Relaxed structures: In0.5625Ga0.4375As/In0.75Al0.25As0.6875P0.3125 on InAs(001)

Each layer is strained to the substrate's lattice, and an alloy is one quasirandom cell.

Bulk In0.75Al0.25As0.6875P0.3125, strained in its (001) plane (4 Al, 11 As, 12 In and 5 P atoms), relaxed in r2SCAN+rVV10:
32
Lattice="8.6069 0 0 0 8.6069 0 0 0 11.4286" pbc="T T T"
In 8.588 0.019 0.632
Al 4.327 8.593 0.606
In 0.031 4.28 0.672
In 4.284 4.317 0.653
As 6.338 0.008 2.04
As 2.272 8.602 2.016
P 2.173 4.303 2.099
As 6.445 4.295 2.126
In 2.215 6.424 3.54
In 6.395 2.132 3.593
In 2.224 2.179 3.561
In 6.397 6.475 3.573
As 8.605 2.162 5.006
As 0.005 6.449 4.97
As 4.319 2.168 5.213
As 4.302 6.443 5.179
Al 4.362 4.32 6.522
In 8.534 4.327 6.52
Al 4.319 8.597 6.466
In 8.585 8.59 6.464
As 2.253 0.008 7.798
As 2.26 4.296 7.83
P 6.323 4.401 7.929
As 6.346 8.512 7.897
In 2.205 2.135 9.331
In 6.398 2.181 9.307
Al 6.351 6.424 9.279
In 2.245 6.471 9.298
As 8.504 6.439 10.567
P 8.605 2.164 10.652
P 4.408 6.544 10.719
P 4.306 2.059 10.802

A superlattice of the two layers (5 Al, 42 As, 11 Ga, 32 In and 6 P atoms), relaxed in r2SCAN:
96
Lattice="8.6069 0 0 0 8.6069 0 0 0 34.2408" pbc="T T T"
In 8.592 4.313 0.737
Ga 4.311 4.32 0.804
In 8.604 8.588 0.84
In 4.304 8.585 0.853
As 6.373 4.3 2.208
As 2.23 4.385 2.153
As 2.147 8.511 2.349
As 6.456 0.007 2.381
Ga 6.436 2.214 3.622
Ga 2.167 6.384 3.604
Ga 6.44 6.4 3.595
In 2.161 2.209 3.661
As 8.601 6.347 4.9
As 4.309 6.358 4.922
As 4.42 2.248 5.045
As 8.483 2.256 5.022
Ga 4.345 4.344 6.361
Ga 8.563 4.342 6.355
In 4.342 8.567 6.389
In 8.561 8.566 6.389
As 2.152 4.308 7.611
As 6.454 4.411 7.735
As 2.158 0.009 7.831
As 6.441 8.5 7.953
In 2.175 2.23 9.242
In 2.171 6.39 9.23
Ga 6.441 6.386 9.237
In 6.441 2.22 9.251
As 8.499 6.412 10.597
As 0.005 2.183 10.724
As 4.418 6.333 10.672
As 4.308 2.279 10.8
In 4.354 8.569 12.115
In 8.558 8.56 12.115
In 8.571 4.343 12.209
Ga 4.352 4.351 12.172
As 2.273 4.425 13.538
As 2.153 8.487 13.541
As 6.456 0 13.698
As 6.344 4.31 13.672
In 2.19 2.146 14.909
Ga 2.194 6.464 14.945
Ga 6.417 2.157 14.998
Ga 6.421 6.456 14.998
As 0.023 6.431 16.229
As 8.533 2.179 16.289
As 4.288 6.555 16.338
As 4.377 2.055 16.398
In 0.001 8.593 17.745
In 0.041 4.321 17.812
In 4.271 4.319 17.774
Al 4.309 8.597 17.76
As 2.264 0.014 19.167
P 2.176 4.292 19.242
As 6.44 4.318 19.241
As 6.349 8.591 19.151
In 6.401 2.131 20.685
In 2.216 2.185 20.713
In 2.221 6.424 20.667
In 6.392 6.476 20.713
As 8.591 2.164 22.131
As 0.009 6.452 22.091
As 4.334 2.169 22.324
As 4.299 6.444 22.308
Al 4.365 4.317 23.639
In 8.531 4.331 23.635
Al 4.321 8.602 23.58
In 8.581 8.591 23.584
As 2.256 0.01 24.906
As 2.261 4.293 24.939
P 6.322 4.402 25.041
As 6.341 8.511 25.008
In 2.208 2.133 26.436
In 6.396 2.178 26.411
Al 6.347 6.423 26.383
In 2.248 6.472 26.402
P 8.604 2.156 27.744
As 8.5 6.445 27.658
P 4.412 6.54 27.824
P 4.307 2.06 27.907
Al 4.332 8.592 29.128
In 8.579 0.018 29.159
In 0.029 4.28 29.17
In 4.289 4.316 29.195
As 2.274 8.591 30.519
As 6.332 0.014 30.576
P 2.155 4.309 30.605
As 6.466 4.281 30.649
In 2.205 2.172 32.037
In 6.408 2.133 32.142
In 2.194 6.426 32.052
In 6.42 6.465 32.082
As 0.03 2.113 33.536
As 0.004 6.487 33.51
As 4.307 6.362 33.64
As 4.276 2.239 33.685
